Relaxed structures: Pnma P2O5(100) on Fm-3m KCl(110)

3 cells of P2O5(100) on 4 of KCl(110), with [011] along [1-10]; the film is strained by +4.2% and +1.6% in the plane and −2.4% along its normal. The learned potential PET-MAD placed the film on the substrate, for up to three pairs of terminations. DFT then relaxed up to 6 Å on each side of the interface, with the rest of the substrate held and the rest of the film rigid, and the same atoms of each slab alone.

The interface (36 Cl, 36 K, 120 O and 48 P atoms), relaxed in r2SCAN+rVV10:
240
Lattice="8.8252 0 0 0 12.4806 0 0 0 51.2" pbc="T T F"
Cl 0.008 3.118 6.504
Cl 4.42 3.118 6.504
Cl 0.008 9.358 6.504
Cl 4.42 9.358 6.504
K 4.409 6.239 6.557
K 8.821 6.239 6.557
K 4.409 12.479 6.557
K 8.821 12.479 6.557
Cl 2.205 0.002 8.641
Cl 6.617 0.002 8.641
K 2.211 3.123 8.633
K 6.623 3.123 8.633
Cl 2.205 6.243 8.641
Cl 6.617 6.243 8.641
K 2.211 9.363 8.633
K 6.623 9.363 8.633
K 0 0 10.875
K 4.413 0 10.875
Cl 0 3.12 10.875
Cl 4.413 3.12 10.875
K 0 6.24 10.875
K 4.413 6.24 10.875
Cl 0 9.361 10.875
Cl 4.413 9.361 10.875
Cl 2.206 0 13.082
Cl 6.619 0 13.082
K 2.206 3.12 13.082
K 6.619 3.12 13.082
Cl 2.206 6.24 13.082
Cl 6.619 6.24 13.082
K 2.206 9.361 13.082
K 6.619 9.361 13.082
K 0 0 15.288
K 4.413 0 15.288
Cl 0 3.12 15.288
Cl 4.413 3.12 15.288
K 0 6.24 15.288
K 4.413 6.24 15.288
Cl 0 9.361 15.288
Cl 4.413 9.361 15.288
Cl 2.206 0 17.494
Cl 6.619 0 17.494
K 2.206 3.12 17.494
K 6.619 3.12 17.494
Cl 2.206 6.24 17.494
Cl 6.619 6.24 17.494
K 2.206 9.361 17.494
K 6.619 9.361 17.494
K 8.821 0.043 19.683
Cl 4.41 3.07 19.716
Cl 0.036 3.181 19.707
K 4.42 6.204 19.692
K 0.057 6.311 19.672
Cl 4.373 9.351 19.736
Cl 8.822 9.416 19.727
K 4.397 12.456 19.701
Cl 6.671 6.284 21.792
Cl 2.111 0.026 21.936
Cl 6.673 0.015 21.937
K 6.699 3.146 21.917
K 6.559 9.397 21.947
K 2.192 3.176 22
Cl 2.322 6.312 21.954
K 2.156 9.383 22.055
K 4.377 0.383 23.843
K 0.021 5.952 23.838
Cl 4.518 3.648 23.883
K 4.736 6.641 24.117
Cl 8.638 8.957 24.117
K 8.817 12.141 24.202
Cl 8.784 2.861 24.276
Cl 4.37 9.745 24.253
O 7.187 6.098 26.04
O 4.152 1.706 26.144
O 1.482 10.639 26.125
P 7.742 5.776 27.332
P 4.782 1.567 27.429
P 1.922 10.043 27.356
O 0.413 6.322 27.535
O 1.851 8.436 27.485
O 6.255 2.182 27.559
O 2.033 3.603 27.594
O 7.816 4.214 27.629
O 5.01 7.778 27.62
O 7.931 11.875 27.64
O 3.429 10.41 27.727
O 4.958 0.029 27.816
P 7.098 3.122 28.538
P 1.229 7.337 28.468
O 6.969 6.341 28.602
O 4.012 2.214 28.663
O 1.103 10.501 28.656
P 4.206 11.411 28.681
O 8.342 2.183 28.825
P 2.704 3.124 28.777
O 2.514 6.443 28.765
P 5.685 7.269 28.79
P 8.63 11.402 28.813
O 5.46 10.497 28.968
O 6.344 3.66 29.65
O 0.48 7.856 29.592
O 0.435 0.071 29.728
O 1.848 2.137 29.7
O 3.333 4.269 29.7
O 4.814 6.279 29.691
O 6.357 8.351 29.751
O 7.8 10.413 29.754
O 3.405 11.964 29.751
P 0.384 1.626 30.019
P 3.321 5.827 29.981
P 6.348 9.896 30.105
O 6.349 0.519 30.436
O 0.46 4.695 30.425
O 3.42 8.862 30.432
O 2.898 6.131 31.34
O 8.802 1.923 31.386
O 5.97 10.16 31.486
P 5.963 0.822 31.807
P 0.079 4.981 31.801
P 3.021 9.142 31.805
O 4.49 0.345 32.146
O 5.94 2.377 32.112
O 7.431 4.505 32.146
O 0.057 6.538 32.112
O 1.548 8.665 32.146
O 2.998 10.698 32.112
O 2.991 2.88 32.167
O 5.933 7.04 32.167
O 0.05 11.2 32.167
O 6.838 0.207 32.963
P 6.633 3.461 33.046
O 0.955 4.368 32.963
P 0.749 7.622 33.046
O 3.897 8.528 32.963
P 3.691 11.782 33.046
P 2.224 3.456 33.247
P 5.166 7.616 33.247
P 8.108 11.776 33.247
O 2.419 0.208 33.332
O 5.361 4.368 33.332
O 8.302 8.528 33.332
O 0.074 0.344 34.148
O 7.401 2.882 34.121
O 3.015 4.505 34.148
O 1.518 7.042 34.121
O 5.957 8.665 34.148
O 4.46 11.203 34.121
O 1.528 2.375 34.179
O 4.47 6.535 34.179
O 7.411 10.695 34.179
P 1.546 0.817 34.485
P 4.488 4.977 34.485
P 7.43 9.138 34.485
O 4.474 1.864 34.859
O 7.416 6.024 34.859
O 1.533 10.184 34.859
O 1.946 0.518 35.851
O 4.887 4.678 35.851
O 7.829 8.838 35.851
P 4.875 1.554 36.223
P 7.816 5.715 36.223
P 1.933 9.875 36.223
O 7.832 4.157 36.523
O 1.948 8.318 36.523
O 4.89 12.478 36.523
O 6.348 2.026 36.559
O 1.97 3.645 36.584
O 0.465 6.186 36.559
O 4.912 7.805 36.584
O 3.406 10.346 36.559
O 7.853 11.966 36.584
O 4.006 2.164 37.38
O 6.948 6.324 37.38
O 1.065 10.484 37.38
P 7.142 3.074 37.459
P 1.259 7.234 37.459
P 4.2 11.394 37.459
O 8.412 2.164 37.743
P 2.735 3.072 37.664
O 2.528 6.325 37.743
P 5.677 7.233 37.664
O 5.47 10.485 37.743
P 8.618 11.393 37.664
O 6.375 3.651 38.536
O 0.492 7.811 38.536
O 3.433 11.972 38.536
O 1.932 2.028 38.562
O 3.422 4.157 38.6
O 4.874 6.188 38.562
O 6.364 8.317 38.6
O 7.815 10.348 38.562
O 0.48 12.478 38.6
P 0.462 1.553 38.903
P 3.403 5.713 38.903
P 6.345 9.873 38.903
O 6.398 0.472 39.313
O 0.514 4.633 39.313
O 3.456 8.793 39.313
O 0.073 1.843 40.276
O 3.014 6.003 40.276
O 5.956 10.163 40.276
P 5.992 0.757 40.681
P 0.109 4.918 40.681
P 3.05 9.078 40.681
O 4.521 0.265 41.001
O 5.97 2.31 40.994
O 2.996 2.871 41.042
O 7.463 4.426 41.001
O 0.087 6.471 40.994
O 5.938 7.031 41.042
O 1.58 8.586 41.001
O 3.029 10.631 40.994
O 0.054 11.191 41.042
O 6.843 0.158 41.864
P 6.624 3.431 41.929
O 0.96 4.318 41.864
P 0.741 7.591 41.929
O 3.902 8.478 41.864
P 3.682 11.751 41.929
O 2.39 0.183 42.111
P 2.233 3.414 42.143
O 5.332 4.343 42.111
P 5.175 7.575 42.143
O 8.274 8.503 42.111
P 8.117 11.735 42.143
O 0.096 0.251 43.091
O 1.559 2.324 43.092
O 7.317 2.937 43.094
O 3.038 4.411 43.091
O 4.501 6.485 43.092
O 1.433 7.097 43.094
O 5.979 8.572 43.091
O 7.443 10.645 43.092
O 4.375 11.258 43.094
P 1.593 0.747 43.372
P 4.535 4.907 43.372
P 7.476 9.068 43.372
O 2.08 0.406 44.682
O 5.022 4.566 44.682
O 7.964 8.726 44.682

The strained slab of Pnma P2O5(100) alone (120 O and 48 P atoms), relaxed in r2SCAN+rVV10:
168
Lattice="8.8252 0 0 0 12.4806 0 0 0 32" pbc="T T F"
O 4.331 1.989 6.678
O 7.273 6.15 6.678
O 1.389 10.31 6.678
P 4.823 1.644 7.983
P 7.765 5.805 7.984
P 1.881 9.964 7.983
O 4.855 0.066 8.268
O 6.319 2.145 8.266
O 2.029 3.619 8.271
O 7.797 4.227 8.269
O 0.436 6.306 8.267
O 4.971 7.779 8.271
O 1.914 8.387 8.268
O 3.377 10.466 8.266
O 7.912 11.939 8.271
O 4.022 2.21 9.245
P 7.124 3.138 9.215
O 6.964 6.37 9.245
P 1.24 7.3 9.216
O 1.08 10.53 9.245
P 4.181 11.459 9.215
P 2.73 3.121 9.43
P 5.672 7.281 9.43
P 8.613 11.441 9.43
O 8.394 2.234 9.502
O 2.51 6.395 9.502
O 5.452 10.555 9.502
O 6.362 3.68 10.318
O 0.477 7.841 10.319
O 3.419 12 10.319
O 0.444 0.08 10.364
O 1.893 2.125 10.358
O 3.385 4.241 10.364
O 4.834 6.285 10.358
O 6.327 8.4 10.364
O 7.776 10.445 10.358
P 0.421 1.632 10.681
P 3.363 5.793 10.681
P 6.304 9.953 10.681
O 6.351 0.548 11.079
O 0.467 4.709 11.079
O 3.409 8.869 11.079
O 0.019 1.916 12.051
O 2.96 6.079 12.051
O 5.902 10.237 12.051
P 5.962 0.837 12.453
P 0.078 4.997 12.453
P 3.02 9.158 12.453
O 4.488 0.361 12.795
O 5.938 2.394 12.761
O 2.99 2.896 12.817
O 7.43 4.521 12.795
O 0.055 6.554 12.761
O 5.932 7.056 12.817
O 1.547 8.682 12.795
O 2.997 10.714 12.761
O 0.048 11.216 12.817
O 6.837 0.223 13.612
O 0.954 4.384 13.612
O 3.895 8.544 13.612
P 6.631 3.477 13.695
P 0.748 7.638 13.695
P 3.69 11.798 13.695
P 2.223 3.472 13.896
P 5.165 7.632 13.896
P 8.107 11.792 13.896
O 2.418 0.224 13.982
O 5.359 4.384 13.982
O 8.301 8.544 13.982
O 0.072 0.361 14.797
O 1.526 2.391 14.829
O 7.4 2.898 14.77
O 3.014 4.521 14.797
O 4.468 6.551 14.829
O 1.517 7.058 14.77
O 5.956 8.681 14.797
O 7.41 10.712 14.829
O 4.458 11.219 14.77
P 1.545 0.833 15.134
P 4.487 4.994 15.134
P 7.428 9.154 15.134
O 4.473 1.88 15.508
O 7.415 6.04 15.508
O 1.531 10.2 15.508
O 1.944 0.534 16.5
O 4.886 4.694 16.5
O 7.828 8.854 16.5
P 4.873 1.571 16.873
P 7.815 5.731 16.873
P 1.931 9.891 16.873
O 4.888 0.013 17.172
O 6.347 2.042 17.208
O 1.968 3.661 17.233
O 7.83 4.173 17.172
O 0.463 6.202 17.208
O 4.91 7.822 17.233
O 1.947 8.334 17.172
O 3.405 10.362 17.208
O 7.852 11.982 17.233
O 4.005 2.18 18.029
O 6.947 6.34 18.029
O 1.063 10.5 18.029
P 7.141 3.09 18.108
P 1.257 7.25 18.108
P 4.199 11.41 18.108
P 2.734 3.088 18.314
P 5.675 7.249 18.314
P 8.617 11.409 18.314
O 8.41 2.181 18.392
O 2.527 6.341 18.392
O 5.469 10.501 18.392
O 0.479 0.013 19.249
O 1.931 2.044 19.211
O 6.374 3.667 19.186
O 3.421 4.173 19.249
O 4.872 6.204 19.211
O 0.49 7.828 19.186
O 6.362 8.333 19.249
O 7.814 10.365 19.211
O 3.432 11.988 19.186
P 0.46 1.569 19.552
P 3.402 5.729 19.552
P 6.344 9.889 19.552
O 6.396 0.488 19.962
O 0.513 4.649 19.962
O 3.455 8.809 19.962
O 0.071 1.859 20.926
O 3.013 6.019 20.926
O 5.955 10.179 20.926
P 5.991 0.773 21.33
P 0.107 4.934 21.33
P 3.049 9.094 21.33
O 5.969 2.326 21.643
O 0.085 6.487 21.643
O 3.027 10.647 21.643
O 4.52 0.281 21.65
O 2.995 2.887 21.691
O 7.462 4.442 21.65
O 5.936 7.047 21.691
O 1.578 8.602 21.65
O 0.053 11.207 21.691
O 6.842 0.174 22.513
O 0.959 4.334 22.513
O 3.9 8.495 22.513
P 6.623 3.447 22.578
P 0.739 7.607 22.578
P 3.681 11.767 22.578
O 2.389 0.199 22.76
P 2.232 3.431 22.793
O 5.33 4.359 22.76
P 5.173 7.591 22.793
O 8.272 8.519 22.76
P 8.115 11.751 22.793
O 0.095 0.267 23.741
O 1.558 2.341 23.742
O 7.316 2.953 23.744
O 3.036 4.427 23.741
O 4.5 6.501 23.742
O 1.432 7.114 23.744
O 5.978 8.588 23.741
O 7.441 10.661 23.742
O 4.374 11.274 23.744
P 1.591 0.763 24.021
P 4.533 4.923 24.021
P 7.475 9.084 24.021
O 2.079 0.422 25.331
O 5.021 4.582 25.331
O 7.962 8.742 25.331
